Relaxed crystal structures

AlTe (P63/mmc), relaxed in HSE06+D3:
{"group": "P6_3/mmc", "cell": {"a": 4.022, "c": 16.833}, "sites": [["Al", "4f", "1/3", "2/3", 0.1747], ["Te", "4f", "1/3", "2/3", 0.5993]]}

AlSe (P63/mmc), relaxed in HSE06+D3:
{"group": "P6_3/mmc", "cell": {"a": 3.706, "c": 16.06}, "sites": [["Al", "4f", "1/3", "2/3", 0.1705], ["Se", "4f", "1/3", "2/3", 0.599]]}

AlS (P63/mmc), relaxed in HSE06+D3:
{"group": "P6_3/mmc", "cell": {"a": 3.523, "c": 15.555}, "sites": [["Al", "4f", "1/3", "2/3", 0.1675], ["S", "4f", "1/3", "2/3", 0.5997]]}

InTe (P63/mmc), relaxed in HSE06+D3:
{"group": "P6_3/mmc", "cell": {"a": 4.259, "c": 17.284}, "sites": [["In", "4f", "1/3", "2/3", 0.1704], ["Te", "4f", "1/3", "2/3", 0.5907]]}

InS (P63/mmc), relaxed in HSE06+D3:
{"group": "P6_3/mmc", "cell": {"a": 3.84, "c": 15.922}, "sites": [["In", "4f", "1/3", "2/3", 0.163], ["S", "4f", "1/3", "2/3", 0.5904]]}

InTe (I4/mcm), relaxed in HSE06+D3:
{"group": "I4/mcm", "cell": {"a": 8.231, "c": 7.034}, "sites": [["In", "4a", 0, 0, 0.25], ["In", "4b", 0, 0.5, 0.25], ["Te", "8h", 0.1873, 0.6873, 0]]}

InTe (P63/mmc), relaxed in optB86b-vdW:
{"group": "P6_3/mmc", "cell": {"a": 4.33, "c": 17.78}, "sites": [["In", "4f", "1/3", "2/3", 0.1714], ["Te", "4f", "1/3", "2/3", 0.5922]]}

GaS (P63/mmc), relaxed in HSE06+D3:
{"group": "P6_3/mmc", "cell": {"a": 3.558, "c": 15.231}, "sites": [["Ga", "4f", "1/3", "2/3", 0.17], ["S", "4f", "1/3", "2/3", 0.5998]]}
